Relaxed point defects in GeSiS3 (P21/c)

Each is one defect in a periodic cell, named by the atoms that it adds and removes. Nearby atoms may have rearranged, and its site needn't be the most stable one. Unless it was free, the lattice is the bulk crystal's, which may come from another functional.

One interstitial H atom (Ge12HS36Si12, charge +1), relaxed in r2SCAN+rVV10:
61
Lattice="0 10.4913 0 -8.7871 0 6.5432 3.5655 0 12.4372" pbc="T T T"
S -0.495 3.487 0.637
Ge -1.175 5.703 1.359
Ge 0.399 0.382 1.716
S -0.352 8.668 2.512
Si -3.124 2.973 3.298
S -2.51 4.998 3.58
S -1.409 1.848 3.831
S -4.825 2.493 4.496
H -1.396 7.491 4.589
Ge -2.181 10.195 4.623
Ge -0.508 4.475 4.781
S -4.85 7.727 5.177
S -1.111 6.911 5.789
S -0.111 10.245 5.894
S -7.164 10.152 6.134
Si 0.558 8.26 6.175
Si -6.578 8.107 6.383
Si -3.98 2.391 6.468
S -3.391 0.349 6.736
S -2.325 3.576 6.976
S 1.388 2.775 7.458
S -5.7 2.779 7.674
Ge -3.166 5.691 7.851
Ge -1.398 0.526 8.121
S 1.309 8.018 8.145
S -5.72 7.991 8.349
S -2.108 8.816 8.84
S -1.026 5.593 9.009
S -7.976 5.487 9.286
Si -0.451 7.625 9.33
Si 2.24 2.882 9.43
Si -7.434 7.548 9.544
Si -4.833 2.86 9.636
S -4.281 4.912 9.953
S -3.143 1.703 10.109
S 0.516 2.468 10.628
S -6.543 2.426 10.842
Ge -3.885 10.013 10.939
Ge -2.214 4.792 11.233
S 0.429 7.706 11.285
S -6.559 7.768 11.501
S -2.966 6.96 12.006
S -1.85 10.176 12.226
Si -1.289 8.132 12.492
Si 1.379 2.342 12.594
Si -5.673 2.343 12.812
S 1.914 0.289 12.877
S -5.114 0.301 13.09
S -3.997 3.524 13.27
S -0.365 2.789 13.768
Ge -4.752 5.692 14.088
Ge -3.081 0.439 14.392
S -0.429 8.005 14.455
S -3.835 8.759 15.182
S -2.708 5.544 15.377
Si -2.153 7.591 15.652
S -5.981 4.925 16.245
S -4.874 1.704 16.455
Ge -5.625 10.026 17.237
Ge -3.936 4.753 17.517
S -4.68 6.928 18.333

One interstitial H atom (Ge12HS36Si12, charge -1), relaxed in r2SCAN+rVV10:
61
Lattice="0 10.4913 0 -8.7871 0 6.5432 3.5655 0 12.4372" pbc="T T T"
S -0.533 3.428 0.677
Ge -1.19 5.636 1.337
Ge 0.333 0.436 1.73
S -0.358 8.724 2.515
Si -3.082 2.914 3.334
S -2.505 4.955 3.559
S -1.411 1.748 3.845
S -4.815 2.465 4.528
Ge -2.126 10.055 4.594
Ge -0.486 4.809 4.867
S -4.798 8.082 5.143
Ge -6.773 4.784 5.389
S -1.232 6.977 5.666
S -0.097 10.183 5.9
H -5.377 5.386 5.993
Si 0.447 8.131 6.158
S -7.221 10.203 6.151
Si -6.541 8.184 6.403
Si -3.974 2.349 6.502
S -3.36 0.32 6.754
S -2.339 3.565 6.98
S 1.316 2.682 7.472
S -5.703 2.65 7.732
Ge -3.126 5.726 7.738
Ge -1.339 0.473 8.065
S 1.295 8.002 8.127
S -5.705 8.087 8.387
S -2.085 8.799 8.843
S -1.041 5.571 9.04
S -7.991 5.534 9.267
Si -0.43 7.593 9.324
Si 2.178 2.921 9.438
Si -7.446 7.59 9.536
Si -4.824 2.881 9.677
S 2.671 4.92 9.731
S -4.3 4.944 9.906
S -3.131 1.744 10.163
S 0.467 2.467 10.662
S -6.546 2.481 10.876
Ge -3.843 10.038 10.945
Ge -2.24 4.857 11.204
S 0.427 7.707 11.285
S -6.613 7.695 11.516
S -2.978 7.009 12.006
S -1.843 10.204 12.253
Si -1.297 8.157 12.482
Si 1.331 2.324 12.621
S 1.863 0.269 12.88
Si -5.715 2.338 12.858
S -5.147 0.286 13.077
S -4.07 3.52 13.379
S -0.395 2.751 13.822
Ge -4.858 5.638 14.373
S -0.42 8.004 14.434
Ge -3.193 0.481 14.458
S -3.842 8.749 15.176
S -2.643 5.572 15.543
Si -2.123 7.645 15.689
S -4.96 1.662 16.449
Ge -5.658 9.995 17.255
S -4.475 6.826 18.367

One interstitial H atom (Ge12HS36Si12, atomic moments summing to 0.6 μB), loosely relaxed in r2SCAN+rVV10:
61
Lattice="0 10.4913 0 -8.7871 0 6.5432 3.5655 0 12.4372" pbc="T T T"
S -0.494 3.509 0.668
Ge -1.281 5.649 1.467
Ge 0.379 0.475 1.764
S -0.346 8.77 2.53
S 0.77 5.554 2.747
Si -3.061 2.878 3.342
S -2.496 4.924 3.621
S -1.382 1.713 3.826
S -4.789 2.451 4.532
Ge -2.11 10.022 4.612
Ge -0.456 4.79 4.916
S -4.839 7.804 5.201
S -1.206 6.962 5.698
S -0.086 10.175 5.917
H -6.056 4.973 6.017
S -7.139 10.234 6.141
Si 0.469 8.13 6.184
Si -6.568 8.2 6.404
Si -3.93 2.331 6.502
S -3.353 0.293 6.769
S -2.27 3.522 6.983
S 1.363 2.719 7.472
S -5.653 2.696 7.719
Ge -3.028 5.693 7.773
Ge -1.331 0.44 8.082
S 1.32 8.017 8.154
S -5.729 8.014 8.367
S -2.079 8.761 8.865
S -0.982 5.549 9.066
Si -0.405 7.589 9.349
Si 2.228 2.919 9.432
Si -7.462 7.6 9.561
Si -4.79 2.875 9.671
S 2.702 4.973 9.657
S -4.245 4.928 9.927
S -3.103 1.728 10.17
S 0.522 2.479 10.65
S -6.527 2.473 10.855
Ge -3.836 10.039 10.949
Ge -2.206 4.803 11.228
S 0.454 7.709 11.313
S -6.597 7.709 11.526
S -2.948 6.969 12.032
S -1.812 10.183 12.257
Si -1.274 8.132 12.507
Si 1.389 2.357 12.611
Si -5.688 2.351 12.827
S 1.934 0.311 12.877
S -5.105 0.312 13.088
S -4.04 3.547 13.338
S -0.339 2.792 13.807
Ge -4.853 5.69 14.15
Ge -3.098 0.507 14.401
S -0.413 7.967 14.474
S -3.811 8.813 15.193
S -2.762 5.589 15.488
Si -2.139 7.652 15.687
S -4.859 1.773 16.474
Ge -5.592 10.09 17.244
Ge -3.807 5.005 17.57
S -4.673 7.016 18.327
